Relaxed structures from a DFT study of these cases:
- a 2-atom Mo cluster on TiN(111), with a full layer of O in the places of the next N, and H on one O in three
- a single Mo adatom on TiN(111), with a full layer of O in the places of the next N, and H on one O in three
- a 3-atom Mo cluster on TiN(111), with a full layer of O in the places of the next N, and H on one O in three
- a 4-atom Mo cluster on TiN(111), with a full layer of O in the places of the next N, and H on one O in three
- a 5-atom Mo cluster on TiN(111), with a full layer of O in the places of the next N, and H on one O in three
- a 6-atom Mo cluster on TiN(111), with a full layer of O in the places of the next N, and H on one O in three

They can include metastable forms and reference structures, such as a clean host or a free molecule. Learned potentials proposed many of the starting structures, and made any amorphous part.

A slab (H4Mo4N36O24Ti48, net moment 0.9 μB), relaxed in r2SCAN+rVV10 with the first 48 atoms held:
116
Lattice="10.3475 0 0 -5.1737 8.9612 0 0 0 28.8" pbc="T T F"
O 4.307 1.491 2
O 9.481 1.491 2
O 1.72 2.984 2
O 6.894 2.984 2
O -0.866 4.478 2
O 4.307 4.478 2
O 1.72 5.971 2
O 6.894 5.971 2
O -0.866 7.465 2
O 4.307 7.465 2
O -3.454 8.958 2
O 1.72 8.958 2
Ti 0.858 1.491 2.95
Ti 6.032 1.491 2.95
Ti 3.445 2.984 2.95
Ti 8.618 2.984 2.95
Ti 0.858 4.478 2.95
Ti 6.032 4.478 2.95
Ti -1.729 5.971 2.95
Ti 3.445 5.971 2.95
Ti 0.858 7.465 2.95
Ti 6.031 7.465 2.95
Ti -1.729 8.958 2.95
Ti 3.445 8.958 2.95
N 2.583 1.491 4.17
N 7.756 1.491 4.17
N -0.004 2.984 4.17
N 5.17 2.984 4.17
N 2.583 4.478 4.17
N 7.756 4.478 4.17
N -0.004 5.971 4.17
N 5.17 5.971 4.17
N -2.591 7.465 4.17
N 2.583 7.465 4.17
N -0.004 8.958 4.17
N 5.17 8.958 4.17
Ti 4.307 1.491 5.389
Ti 9.481 1.491 5.389
Ti 1.72 2.984 5.389
Ti 6.894 2.984 5.389
Ti -0.866 4.478 5.389
Ti 4.307 4.478 5.389
Ti 1.72 5.971 5.389
Ti 6.894 5.971 5.389
Ti -0.866 7.465 5.389
Ti 4.307 7.465 5.389
Ti -3.454 8.958 5.389
Ti 1.72 8.958 5.389
N 0.858 1.49 6.615
N 6.035 1.491 6.62
N 3.447 2.984 6.613
N 8.619 2.979 6.615
N 0.853 4.476 6.615
N 6.028 4.475 6.614
N -1.731 5.972 6.612
N 3.439 5.978 6.613
N 0.862 7.469 6.618
N 6.033 7.465 6.616
N -1.725 8.957 6.616
N 3.445 8.955 6.62
Ti 5.172 0.002 7.847
Ti 2.586 1.488 7.845
Ti -0.008 2.978 7.849
Ti 2.583 4.48 7.83
Ti 7.758 4.471 7.826
Ti -0.003 5.977 7.839
Ti 5.156 5.971 7.845
Ti 5.17 8.96 7.845
Ti 7.763 1.481 7.866
Ti 5.168 2.976 7.858
Ti -2.59 7.471 7.858
Ti 2.579 7.47 7.869
N 4.315 1.491 9.077
N 9.476 1.502 9.071
N 1.706 2.998 9.055
N 6.879 2.98 9.074
N -0.863 4.464 9.067
N 4.319 4.481 9.054
N 1.728 5.981 9.072
N 6.899 5.971 9.05
N -0.869 7.461 9.058
N 4.303 7.468 9.082
N 1.729 8.944 9.086
N -3.455 8.951 9.062
Ti 3.456 0.01 10.209
Ti 0.858 1.457 10.199
Ti 3.402 3.035 10.192
Ti -1.697 5.915 10.247
Ti 0.79 7.456 10.248
Ti 8.647 0.055 10.257
Ti 6.075 1.428 10.257
Ti 8.532 2.982 10.262
Ti 6.071 4.547 10.253
Ti 0.894 4.554 10.262
Ti 3.488 5.903 10.255
Ti 6.004 7.442 10.253
O 7.761 1.488 11.297
O 2.557 1.583 11.275
O 2.578 4.471 11.285
O 7.754 4.485 11.276
O -0.015 5.965 11.278
O 5.171 5.964 11.279
O -2.583 7.396 11.281
O 0.043 0.001 11.422
O -0.017 2.997 11.384
O 5.168 2.993 11.381
O 2.586 7.451 11.403
O -0.01 8.941 11.436
H -0.034 2.903 12.349
H 5.161 2.957 12.348
H 2.582 7.381 12.364
Mo 2.516 1.412 13.31
Mo -2.616 7.681 13.287
Mo 0.696 0.048 13.396
Mo 4.399 0.074 13.392
H 3.853 1.265 14.729

A slab (H4Mo4N36O24Ti48, net moment 0.1 μB), relaxed in RPBE with the first 48 atoms held:
116
Lattice="10.3475 0 0 -5.1737 8.9612 0 0 0 28.8" pbc="T T F"
O 4.307 1.491 2
O 9.481 1.491 2
O 1.72 2.984 2
O 6.894 2.984 2
O -0.866 4.478 2
O 4.307 4.478 2
O 1.72 5.971 2
O 6.894 5.971 2
O -0.866 7.465 2
O 4.307 7.465 2
O -3.454 8.958 2
O 1.72 8.958 2
Ti 0.858 1.491 2.95
Ti 6.032 1.491 2.95
Ti 3.445 2.984 2.95
Ti 8.619 2.984 2.95
Ti 0.858 4.478 2.95
Ti 6.032 4.478 2.95
Ti -1.729 5.971 2.95
Ti 3.445 5.971 2.95
Ti 0.858 7.465 2.95
Ti 6.031 7.465 2.95
Ti -1.729 8.958 2.95
Ti 3.445 8.958 2.95
N 2.583 1.491 4.17
N 7.756 1.491 4.17
N -0.004 2.984 4.17
N 5.17 2.984 4.17
N 2.583 4.478 4.17
N 7.756 4.478 4.17
N -0.004 5.971 4.17
N 5.17 5.971 4.17
N -2.591 7.465 4.17
N 2.583 7.465 4.17
N -0.004 8.958 4.17
N 5.17 8.958 4.17
Ti 4.307 1.491 5.389
Ti 9.481 1.491 5.389
Ti 1.72 2.984 5.389
Ti 6.894 2.984 5.389
Ti -0.866 4.478 5.389
Ti 4.307 4.478 5.389
Ti 1.72 5.971 5.389
Ti 6.894 5.971 5.389
Ti -0.866 7.465 5.389
Ti 4.307 7.465 5.389
Ti -3.454 8.958 5.389
Ti 1.72 8.958 5.389
N 8.621 0.002 6.65
N 0.855 4.47 6.647
N -1.736 5.968 6.65
N 3.442 5.973 6.647
N 0.856 7.466 6.642
N 6.031 7.469 6.647
N -1.734 8.958 6.647
N 0.863 1.497 6.655
N 6.034 1.494 6.651
N -1.721 2.984 6.652
N 3.45 2.984 6.654
N 6.028 4.475 6.651
Ti -0.001 0.011 7.915
Ti 5.154 0.004 7.893
Ti 2.596 1.498 7.914
Ti 7.759 1.505 7.898
Ti -0.004 2.977 7.927
Ti 5.172 2.975 7.922
Ti 2.576 4.475 7.904
Ti 7.744 4.462 7.917
Ti -0.002 5.969 7.879
Ti 5.173 5.976 7.884
Ti -2.594 7.467 7.9
Ti 2.58 7.469 7.895
N 6.899 0 9.127
N 4.311 4.474 9.144
N -3.452 5.981 9.142
N 1.725 5.963 9.11
N -0.884 7.451 9.122
N 4.298 7.474 9.13
N -3.455 8.95 9.144
N -0.852 1.507 9.165
N 4.318 1.504 9.155
N 1.721 2.981 9.164
N 6.883 2.983 9.157
N -0.865 4.459 9.155
Ti 3.453 0.035 10.29
Ti 8.679 0.043 10.336
Ti 6.093 1.407 10.27
Ti 6.083 4.549 10.342
Ti -1.693 5.899 10.348
Ti 3.461 5.932 10.311
Ti 0.815 7.401 10.266
Ti 0.897 1.43 10.358
Ti 3.383 2.993 10.359
Ti 8.541 2.977 10.361
Ti 0.898 4.554 10.352
Ti 5.941 7.468 10.356
O 0.001 0.002 11.426
O -2.59 4.484 11.405
O 2.568 4.506 11.406
O -0.011 5.991 11.426
O 5.147 6.008 11.396
O 0.002 8.885 11.384
O -0.003 2.994 11.542
O -2.605 7.45 11.502
O 2.577 7.46 11.488
O 7.696 1.445 11.583
O 2.652 1.469 11.592
O 4.995 3.466 11.896
H 4.547 4.301 12.177
H 0.004 3.068 12.508
H -2.571 7.597 12.474
H 2.533 7.589 12.462
Mo -0.003 8.722 13.438
Mo 3.325 1.12 13.615
Mo 7 1.151 13.593
Mo 5.156 2.424 13.782

A slab (H4Mo4N36O24Ti48), relaxed in PBEsol with the first 48 atoms held:
116
Lattice="10.3475 0 0 -5.1737 8.9612 0 0 0 28.8" pbc="T T F"
O 4.307 1.491 2
O 9.481 1.491 2
O 1.72 2.984 2
O 6.894 2.984 2
O -0.866 4.478 2
O 4.307 4.478 2
O 1.72 5.971 2
O 6.894 5.971 2
O -0.866 7.465 2
O 4.307 7.465 2
O -3.454 8.958 2
O 1.72 8.958 2
Ti 0.858 1.491 2.95
Ti 6.032 1.491 2.95
Ti 3.445 2.984 2.95
Ti 8.619 2.984 2.95
Ti 0.858 4.478 2.95
Ti 6.032 4.478 2.95
Ti -1.729 5.971 2.95
Ti 3.445 5.971 2.95
Ti 0.858 7.465 2.95
Ti 6.031 7.465 2.95
Ti -1.729 8.958 2.95
Ti 3.445 8.958 2.95
N 2.583 1.491 4.17
N 7.756 1.491 4.17
N -0.004 2.984 4.17
N 5.17 2.984 4.17
N 2.583 4.478 4.17
N 7.756 4.478 4.17
N -0.004 5.971 4.17
N 5.17 5.971 4.17
N -2.591 7.465 4.17
N 2.583 7.465 4.17
N -0.004 8.958 4.17
N 5.17 8.958 4.17
Ti 4.307 1.491 5.389
Ti 9.481 1.491 5.389
Ti 1.72 2.984 5.389
Ti 6.894 2.984 5.389
Ti -0.866 4.478 5.389
Ti 4.307 4.478 5.389
Ti 1.72 5.971 5.389
Ti 6.894 5.971 5.389
Ti -0.866 7.465 5.389
Ti 4.307 7.465 5.389
Ti -3.454 8.958 5.389
Ti 1.72 8.958 5.389
N 3.442 0.001 6.6
N 8.616 0.004 6.601
N 0.866 1.5 6.608
N 6.032 1.498 6.61
N 3.455 2.985 6.613
N 8.622 2.983 6.605
N 0.858 4.465 6.599
N 6.025 4.472 6.61
N -1.739 5.966 6.605
N 3.445 5.967 6.597
N 0.855 7.468 6.595
N 6.03 7.467 6.598
Ti 0.001 0.01 7.822
Ti 5.156 0.006 7.815
Ti 2.599 1.501 7.844
Ti 7.754 1.506 7.831
Ti -0.016 2.981 7.839
Ti 2.579 4.469 7.836
Ti 7.742 4.457 7.844
Ti -0.001 5.964 7.797
Ti 5.168 5.976 7.815
Ti -2.596 7.474 7.813
Ti 2.583 7.461 7.806
Ti 5.175 2.973 7.862
N 6.892 0.002 9.016
N -0.853 1.512 9.046
N -0.867 4.456 9.044
N 4.311 4.481 9.05
N 1.728 5.954 8.989
N 6.894 5.978 9.035
N -0.889 7.447 9.003
N 4.3 7.472 9.008
N -3.457 8.951 9.024
N 4.315 1.508 9.059
N 1.746 2.981 9.071
N 6.878 2.982 9.059
Ti 3.446 0.027 10.144
Ti 0.829 7.382 10.112
Ti 8.683 0.03 10.173
Ti 0.891 1.433 10.207
Ti 6.075 1.424 10.181
Ti 8.537 2.981 10.224
Ti 6.072 4.542 10.229
Ti 0.892 4.553 10.211
Ti -1.696 5.897 10.209
Ti 3.443 5.955 10.173
Ti 5.946 7.491 10.213
Ti 3.443 3.026 10.307
O 0 0.009 11.242
O -2.584 4.49 11.244
O 2.54 4.529 11.234
O 5.139 6.074 11.224
O -0.007 8.829 11.162
O -0.012 5.994 11.251
O -2.608 7.446 11.315
O 2.563 7.477 11.308
O 2.575 1.446 11.386
O 7.775 1.415 11.376
O -0.004 2.994 11.35
O 4.93 3.782 11.805
H 4.649 4.703 12.092
H 0.005 3.046 12.321
H -2.517 7.666 12.284
H 2.46 7.704 12.276
Mo -0.017 8.682 13.145
Mo 5.109 2.379 13.245
Mo 3.296 1.086 13.29
Mo 6.962 1.13 13.262

A slab (H4Mo4N36O24Ti48, net moment 1.6 μB), relaxed in RPBE with the first 48 atoms held:
116
Lattice="10.3475 0 0 -5.1737 8.9612 0 0 0 28.8" pbc="T T F"
O 4.307 1.491 2
O 9.481 1.491 2
O 1.72 2.984 2
O 6.894 2.984 2
O -0.866 4.478 2
O 4.307 4.478 2
O 1.72 5.971 2
O 6.894 5.971 2
O -0.866 7.465 2
O 4.307 7.465 2
O -3.454 8.958 2
O 1.72 8.958 2
Ti 0.858 1.491 2.95
Ti 6.032 1.491 2.95
Ti 3.445 2.984 2.95
Ti 8.619 2.984 2.95
Ti 0.858 4.478 2.95
Ti 6.032 4.478 2.95
Ti -1.729 5.971 2.95
Ti 3.445 5.971 2.95
Ti 0.858 7.465 2.95
Ti 6.031 7.465 2.95
Ti -1.729 8.958 2.95
Ti 3.445 8.958 2.95
N 2.583 1.491 4.17
N 7.756 1.491 4.17
N -0.004 2.984 4.17
N 5.17 2.984 4.17
N 2.583 4.478 4.17
N 7.756 4.478 4.17
N -0.004 5.971 4.17
N 5.17 5.971 4.17
N -2.591 7.465 4.17
N 2.583 7.465 4.17
N -0.004 8.958 4.17
N 5.17 8.958 4.17
Ti 4.307 1.491 5.389
Ti 9.481 1.491 5.389
Ti 1.72 2.984 5.389
Ti 6.894 2.984 5.389
Ti -0.866 4.478 5.389
Ti 4.307 4.478 5.389
Ti 1.72 5.971 5.389
Ti 6.894 5.971 5.389
Ti -0.866 7.465 5.389
Ti 4.307 7.465 5.389
Ti -3.454 8.958 5.389
Ti 1.72 8.958 5.389
N 3.44 -0.001 6.65
N 6.032 1.493 6.646
N -1.72 2.986 6.647
N 6.031 4.475 6.646
N -1.728 5.976 6.649
N 3.442 5.97 6.648
N 0.861 7.466 6.646
N 6.032 7.465 6.65
N 3.446 8.956 6.649
N 0.855 1.494 6.653
N 3.443 2.981 6.653
N 0.859 4.472 6.652
Ti 2.568 1.49 7.922
Ti 7.763 1.498 7.9
Ti 0.001 2.981 7.932
Ti 5.162 2.989 7.91
Ti 2.588 4.478 7.895
Ti 7.757 4.476 7.882
Ti 0.003 5.968 7.898
Ti 5.167 5.968 7.898
Ti -2.593 7.468 7.909
Ti 2.587 7.462 7.911
Ti -5.173 8.96 7.895
Ti -0.008 8.957 7.881
N 4.31 1.505 9.147
N 6.892 2.974 9.125
N -0.858 4.469 9.149
N 4.308 4.459 9.142
N -3.441 5.979 9.132
N 1.716 5.977 9.134
N -0.883 7.47 9.141
N 4.302 7.467 9.134
N 1.722 8.95 9.132
N -3.447 8.958 9.146
N -0.856 1.502 9.154
N 1.705 2.983 9.167
Ti 3.481 0.076 10.348
Ti 8.639 0.064 10.325
Ti 6.077 1.418 10.34
Ti 8.538 2.989 10.35
Ti 6.099 4.49 10.281
Ti -1.682 5.902 10.345
Ti 3.448 5.919 10.277
Ti 0.769 7.468 10.337
Ti 5.988 7.494 10.295
Ti 0.884 1.424 10.368
Ti 3.369 2.981 10.352
Ti 0.895 4.545 10.352
O 5.17 0 11.394
O 2.579 1.489 11.426
O 7.753 1.495 11.4
O 7.746 4.489 11.422
O 5.214 5.945 11.415
O -0.007 5.982 11.405
O 2.557 7.478 11.421
O -0.015 2.993 11.539
O 5.179 2.972 11.516
O -2.575 7.469 11.52
O 2.603 4.529 11.601
O 5.12 8.906 11.602
H 2.642 7.411 12.424
H 5.178 2.929 12.489
H -0.073 3.025 12.506
H -2.554 7.523 12.492
Mo 5.274 5.911 13.438
Mo 3.149 5.049 13.658
Mo 4.926 8.163 13.661
Mo 3.154 7.1 14.685

A slab (H4Mo4N36O24Ti48, net moment 1.3 μB), relaxed in PBEsol with the first 48 atoms held:
116
Lattice="10.3475 0 0 -5.1737 8.9612 0 0 0 28.8" pbc="T T F"
O 4.307 1.491 2
O 9.481 1.491 2
O 1.72 2.984 2
O 6.894 2.984 2
O -0.866 4.478 2
O 4.307 4.478 2
O 1.72 5.971 2
O 6.894 5.971 2
O -0.866 7.465 2
O 4.307 7.465 2
O -3.454 8.958 2
O 1.72 8.958 2
Ti 0.858 1.491 2.95
Ti 6.032 1.491 2.95
Ti 3.445 2.984 2.95
Ti 8.619 2.984 2.95
Ti 0.858 4.478 2.95
Ti 6.032 4.478 2.95
Ti -1.729 5.971 2.95
Ti 3.445 5.971 2.95
Ti 0.858 7.465 2.95
Ti 6.031 7.465 2.95
Ti -1.729 8.958 2.95
Ti 3.445 8.958 2.95
N 2.583 1.491 4.17
N 7.756 1.491 4.17
N -0.004 2.984 4.17
N 5.17 2.984 4.17
N 2.583 4.478 4.17
N 7.756 4.478 4.17
N -0.004 5.971 4.17
N 5.17 5.971 4.17
N -2.591 7.465 4.17
N 2.583 7.465 4.17
N -0.004 8.958 4.17
N 5.17 8.958 4.17
Ti 4.307 1.491 5.389
Ti 9.481 1.491 5.389
Ti 1.72 2.984 5.389
Ti 6.894 2.984 5.389
Ti -0.866 4.478 5.389
Ti 4.307 4.478 5.389
Ti 1.72 5.971 5.389
Ti 6.894 5.971 5.389
Ti -0.866 7.465 5.389
Ti 4.307 7.465 5.389
Ti -3.454 8.958 5.389
Ti 1.72 8.958 5.389
N 3.441 0.001 6.604
N 0.855 1.495 6.607
N 6.032 1.492 6.602
N -1.718 2.985 6.601
N 3.443 2.981 6.607
N 0.857 4.471 6.607
N 6.031 4.474 6.598
N -1.728 5.976 6.604
N 3.441 5.97 6.601
N 0.859 7.466 6.602
N 6.033 7.467 6.602
N 3.445 8.956 6.605
Ti 0.001 -0.001 7.819
Ti 2.568 1.491 7.843
Ti 7.763 1.5 7.826
Ti 5.166 2.985 7.835
Ti 2.583 4.48 7.819
Ti 7.758 4.473 7.804
Ti 0.002 5.967 7.824
Ti 5.168 5.97 7.811
Ti -2.591 7.473 7.834
Ti 2.584 7.46 7.837
Ti -0.009 8.958 7.812
Ti 0.001 2.98 7.863
N 1.732 0 9.037
N -0.857 1.502 9.05
N 4.31 1.502 9.043
N 6.895 2.964 9.016
N -0.858 4.469 9.047
N 4.306 4.46 9.023
N -3.436 5.978 9.015
N 1.712 5.979 9.028
N -0.882 7.469 9.04
N 4.3 7.47 9.02
N 1.72 8.952 9.032
N 1.704 2.984 9.059
Ti 6.099 4.477 10.128
Ti 3.449 5.93 10.137
Ti 5.996 7.488 10.143
Ti 3.479 0.076 10.224
Ti 8.633 0.062 10.195
Ti 0.888 1.425 10.227
Ti 6.077 1.422 10.224
Ti 3.374 2.977 10.209
Ti 8.535 2.991 10.216
Ti 0.897 4.547 10.219
Ti -1.684 5.904 10.219
Ti 0.773 7.465 10.214
O 5.169 0 11.227
O 7.757 1.494 11.238
O 5.223 5.937 11.19
O -0.007 5.978 11.241
O 2.564 7.477 11.246
O 2.578 1.493 11.259
O 5.172 2.991 11.328
O 7.732 4.497 11.261
O -2.586 7.469 11.334
O -0.012 2.991 11.357
O 2.614 4.529 11.422
O 5.125 8.894 11.422
H -0.056 3.015 12.328
H 5.081 3.132 12.304
H 2.727 7.367 12.259
H -2.746 7.51 12.309
Mo 5.384 5.854 13.171
Mo 3.275 5.006 13.381
Mo 5.038 8.084 13.383
Mo 3.285 7.034 14.365

A slab (H4Mo5N36O24Ti48, net moment 0.2 μB), relaxed in r2SCAN+rVV10 with the first 48 atoms held:
117
Lattice="10.3475 0 0 -5.1737 8.9612 0 0 0 28.8" pbc="T T F"
O 4.307 1.491 2
O 9.481 1.491 2
O 1.72 2.984 2
O 6.894 2.984 2
O -0.866 4.478 2
O 4.307 4.478 2
O 1.72 5.971 2
O 6.894 5.971 2
O -0.866 7.465 2
O 4.307 7.465 2
O -3.454 8.958 2
O 1.72 8.958 2
Ti 0.858 1.491 2.95
Ti 6.032 1.491 2.95
Ti 3.445 2.984 2.95
Ti 8.618 2.984 2.95
Ti 0.858 4.478 2.95
Ti 6.032 4.478 2.95
Ti -1.729 5.971 2.95
Ti 3.445 5.971 2.95
Ti 0.858 7.465 2.95
Ti 6.031 7.465 2.95
Ti -1.729 8.958 2.95
Ti 3.445 8.958 2.95
N 2.583 1.491 4.17
N 7.756 1.491 4.17
N -0.004 2.984 4.17
N 5.17 2.984 4.17
N 2.583 4.478 4.17
N 7.756 4.478 4.17
N -0.004 5.971 4.17
N 5.17 5.971 4.17
N -2.591 7.465 4.17
N 2.583 7.465 4.17
N -0.004 8.958 4.17
N 5.17 8.958 4.17
Ti 4.307 1.491 5.389
Ti 9.481 1.491 5.389
Ti 1.72 2.984 5.389
Ti 6.894 2.984 5.389
Ti -0.866 4.478 5.389
Ti 4.307 4.478 5.389
Ti 1.72 5.971 5.389
Ti 6.894 5.971 5.389
Ti -0.866 7.465 5.389
Ti 4.307 7.465 5.389
Ti -3.454 8.958 5.389
Ti 1.72 8.958 5.389
N 0.857 1.495 6.617
N 6.032 1.497 6.618
N 3.448 2.985 6.617
N 8.622 2.985 6.618
N 0.858 4.476 6.618
N 6.029 4.476 6.618
N -1.728 5.974 6.614
N 3.441 5.975 6.618
N 0.865 7.468 6.618
N 6.034 7.463 6.618
N -1.726 8.957 6.616
N 3.445 8.957 6.617
Ti 5.177 0.002 7.844
Ti 2.582 1.489 7.839
Ti 7.753 4.479 7.84
Ti -0.005 5.975 7.84
Ti 5.162 5.971 7.843
Ti 5.175 8.957 7.847
Ti 7.757 1.483 7.857
Ti -0.004 2.987 7.858
Ti 5.167 2.987 7.873
Ti 2.589 4.473 7.858
Ti -2.589 7.471 7.863
Ti 2.589 7.47 7.875
N -0.868 1.505 9.07
N 4.314 1.5 9.071
N 1.708 2.994 9.069
N 6.882 2.982 9.073
N -0.855 4.462 9.074
N 4.32 4.476 9.07
N -3.446 5.971 9.061
N 1.73 5.982 9.075
N -0.868 7.457 9.061
N 4.297 7.465 9.075
N 1.72 8.948 9.074
N -3.453 8.96 9.053
Ti 3.462 0.032 10.188
Ti 8.624 0.065 10.231
Ti 6.08 1.439 10.249
Ti 0.879 1.465 10.208
Ti 3.389 3.016 10.223
Ti 6.07 4.526 10.245
Ti -1.682 5.897 10.249
Ti 3.473 5.904 10.248
Ti 0.798 7.458 10.244
Ti 5.994 7.469 10.192
Ti 8.53 2.991 10.265
Ti 0.901 4.559 10.27
O 2.568 1.508 11.35
O 7.759 1.487 11.297
O -2.591 4.488 11.287
O 2.584 4.47 11.295
O -0.013 5.975 11.288
O -2.566 7.429 11.307
O -0.006 0.025 11.351
O -0.009 2.993 11.397
O 5.168 2.977 11.392
O 5.19 5.975 11.404
O 2.589 7.462 11.396
O -0.033 8.953 11.404
H -2.555 7.456 12.325
H 5.136 2.854 12.357
H -0.033 3.026 12.362
H 2.687 7.421 12.361
Mo 2.789 1.263 13.394
Mo 5.66 6.574 13.352
Mo -5.003 8.689 13.407
Mo -0.73 8.928 13.379
Mo -2.972 8.211 14.597

A slab (H4Mo5N36O24Ti48), relaxed in r2SCAN+rVV10 with the first 48 atoms held:
117
Lattice="10.3475 0 0 -5.1737 8.9612 0 0 0 28.8" pbc="T T F"
O 4.307 1.491 2
O 9.481 1.491 2
O 1.72 2.984 2
O 6.894 2.984 2
O -0.866 4.478 2
O 4.307 4.478 2
O 1.72 5.971 2
O 6.894 5.971 2
O -0.866 7.465 2
O 4.307 7.465 2
O -3.454 8.958 2
O 1.72 8.958 2
Ti 0.858 1.491 2.95
Ti 6.032 1.491 2.95
Ti 3.445 2.984 2.95
Ti 8.618 2.984 2.95
Ti 0.858 4.478 2.95
Ti 6.032 4.478 2.95
Ti -1.729 5.971 2.95
Ti 3.445 5.971 2.95
Ti 0.858 7.465 2.95
Ti 6.031 7.465 2.95
Ti -1.729 8.958 2.95
Ti 3.445 8.958 2.95
N 2.583 1.491 4.17
N 7.756 1.491 4.17
N -0.004 2.984 4.17
N 5.17 2.984 4.17
N 2.583 4.478 4.17
N 7.756 4.478 4.17
N -0.004 5.971 4.17
N 5.17 5.971 4.17
N -2.591 7.465 4.17
N 2.583 7.465 4.17
N -0.004 8.958 4.17
N 5.17 8.958 4.17
Ti 4.307 1.491 5.389
Ti 9.481 1.491 5.389
Ti 1.72 2.984 5.389
Ti 6.894 2.984 5.389
Ti -0.866 4.478 5.389
Ti 4.307 4.478 5.389
Ti 1.72 5.971 5.389
Ti 6.894 5.971 5.389
Ti -0.866 7.465 5.389
Ti 4.307 7.465 5.389
Ti -3.454 8.958 5.389
Ti 1.72 8.958 5.389
N 8.618 0.001 6.617
N 0.864 1.494 6.619
N 6.031 1.491 6.622
N 3.451 2.986 6.62
N 8.623 2.983 6.618
N 0.854 4.474 6.611
N 6.027 4.473 6.62
N -1.735 5.967 6.619
N 3.442 5.975 6.617
N -4.311 7.466 6.611
N 0.855 7.467 6.616
N -1.73 8.954 6.618
Ti 2.568 4.477 7.841
Ti -0.006 5.968 7.842
Ti 5.176 5.984 7.842
Ti 2.579 7.47 7.849
Ti 5.173 8.957 7.842
Ti 5.158 0.006 7.858
Ti 2.602 1.496 7.857
Ti 7.754 1.505 7.858
Ti 0.002 2.98 7.861
Ti 5.176 2.972 7.874
Ti 7.741 4.463 7.856
Ti -2.592 7.456 7.861
N -0.853 1.494 9.061
N 4.322 1.504 9.088
N 1.702 2.985 9.072
N 6.875 2.978 9.088
N -0.858 4.474 9.071
N 4.311 4.471 9.062
N -3.446 5.987 9.072
N 1.72 5.971 9.054
N -0.877 7.455 9.061
N 4.307 7.465 9.054
N -3.456 8.948 9.071
N 1.721 8.957 9.078
Ti 3.462 0.033 10.205
Ti 8.699 0.017 10.223
Ti 0.87 1.439 10.246
Ti 6.082 1.405 10.224
Ti 3.358 2.98 10.223
Ti 8.579 2.987 10.204
Ti 6.078 4.55 10.223
Ti -1.69 5.935 10.246
Ti 3.468 5.933 10.21
Ti 0.8 7.406 10.222
Ti 0.903 4.548 10.28
Ti 5.947 7.461 10.28
O 7.806 1.461 11.328
O 2.578 4.5 11.278
O -0.009 5.964 11.302
O 5.152 5.986 11.278
O -0.004 8.901 11.328
O -5.17 8.959 11.302
O 2.592 1.471 11.401
O 0.007 2.989 11.386
O 7.768 4.459 11.4
O -2.601 7.456 11.386
O 2.584 7.461 11.386
O 4.933 3.392 11.627
H 4.471 4.194 11.966
H -0.241 3.041 12.339
H 2.622 7.398 12.347
H -2.521 7.696 12.339
Mo 4.922 0.317 13.339
Mo 7.603 1.865 13.34
Mo 3.009 1.227 13.41
Mo 7.771 3.977 13.41
Mo 5.381 2.617 13.546

A slab (H4Mo5N36O24Ti48, net moment 0.2 μB), relaxed in r2SCAN+rVV10 with the first 48 atoms held:
117
Lattice="10.3475 0 0 -5.1737 8.9612 0 0 0 28.8" pbc="T T F"
O 4.307 1.491 2
O 9.481 1.491 2
O 1.72 2.984 2
O 6.894 2.984 2
O -0.866 4.478 2
O 4.307 4.478 2
O 1.72 5.971 2
O 6.894 5.971 2
O -0.866 7.465 2
O 4.307 7.465 2
O -3.454 8.958 2
O 1.72 8.958 2
Ti 0.858 1.491 2.95
Ti 6.032 1.491 2.95
Ti 3.445 2.984 2.95
Ti 8.618 2.984 2.95
Ti 0.858 4.478 2.95
Ti 6.032 4.478 2.95
Ti -1.729 5.971 2.95
Ti 3.445 5.971 2.95
Ti 0.858 7.465 2.95
Ti 6.031 7.465 2.95
Ti -1.729 8.958 2.95
Ti 3.445 8.958 2.95
N 2.583 1.491 4.17
N 7.756 1.491 4.17
N -0.004 2.984 4.17
N 5.17 2.984 4.17
N 2.583 4.478 4.17
N 7.756 4.478 4.17
N -0.004 5.971 4.17
N 5.17 5.971 4.17
N -2.591 7.465 4.17
N 2.583 7.465 4.17
N -0.004 8.958 4.17
N 5.17 8.958 4.17
Ti 4.307 1.491 5.389
Ti 9.481 1.491 5.389
Ti 1.72 2.984 5.389
Ti 6.894 2.984 5.389
Ti -0.866 4.478 5.389
Ti 4.307 4.478 5.389
Ti 1.72 5.971 5.389
Ti 6.894 5.971 5.389
Ti -0.866 7.465 5.389
Ti 4.307 7.465 5.389
Ti -3.454 8.958 5.389
Ti 1.72 8.958 5.389
N 0.854 1.498 6.62
N 6.035 1.496 6.615
N -1.72 2.983 6.624
N 3.448 2.987 6.619
N 0.853 4.469 6.617
N 6.034 4.477 6.616
N -1.733 5.968 6.618
N 3.443 5.972 6.615
N 0.861 7.463 6.611
N 6.03 7.467 6.615
N -1.731 8.957 6.613
N 3.448 8.959 6.621
Ti 5.178 0.004 7.834
Ti 2.58 1.488 7.83
Ti 7.755 1.491 7.841
Ti -0.002 5.968 7.827
Ti 5.169 5.971 7.83
Ti -2.599 7.463 7.849
Ti 0.007 0.01 7.87
Ti -0.001 2.983 7.894
Ti 5.176 2.982 7.86
Ti 2.572 4.48 7.859
Ti 7.762 4.466 7.864
Ti 2.58 7.47 7.856
N -0.882 7.446 9.041
N -0.858 1.506 9.095
N 4.31 1.504 9.059
N 1.707 2.983 9.09
N 6.893 2.991 9.068
N -0.857 4.472 9.094
N 4.316 4.47 9.064
N -3.447 5.984 9.078
N 1.731 5.968 9.054
N 4.299 7.464 9.07
N -3.475 8.948 9.054
N 1.738 8.959 9.062
Ti 3.403 0.028 10.14
Ti 0.81 7.423 10.147
Ti 8.672 0.052 10.245
Ti 6.085 1.473 10.192
Ti 3.365 3.011 10.241
Ti 6.067 4.552 10.243
Ti 3.483 5.901 10.243
Ti 0.913 1.428 10.277
Ti 8.546 2.983 10.273
Ti 0.889 4.568 10.276
Ti -1.69 5.899 10.281
Ti 5.949 7.464 10.273
O -0.078 8.918 11.238
O 2.586 4.485 11.287
O 7.746 4.479 11.293
O 5.162 5.969 11.277
O 5.172 8.956 11.301
O 2.674 1.465 11.423
O 0.009 2.995 11.412
O 5.162 2.995 11.386
O 0.006 6.059 11.363
O -2.594 7.471 11.38
O 2.587 7.457 11.411
O 7.757 1.473 11.472
H -2.52 7.586 12.343
H 0.045 3.016 12.374
H 5.422 3.118 12.371
H 2.793 7.383 12.361
Mo 4.277 1.167 12.925
Mo 0.444 8.154 13.155
Mo 7.02 1.038 13.393
Mo 5.702 2.536 14.598
Mo 4.745 0.509 15.072
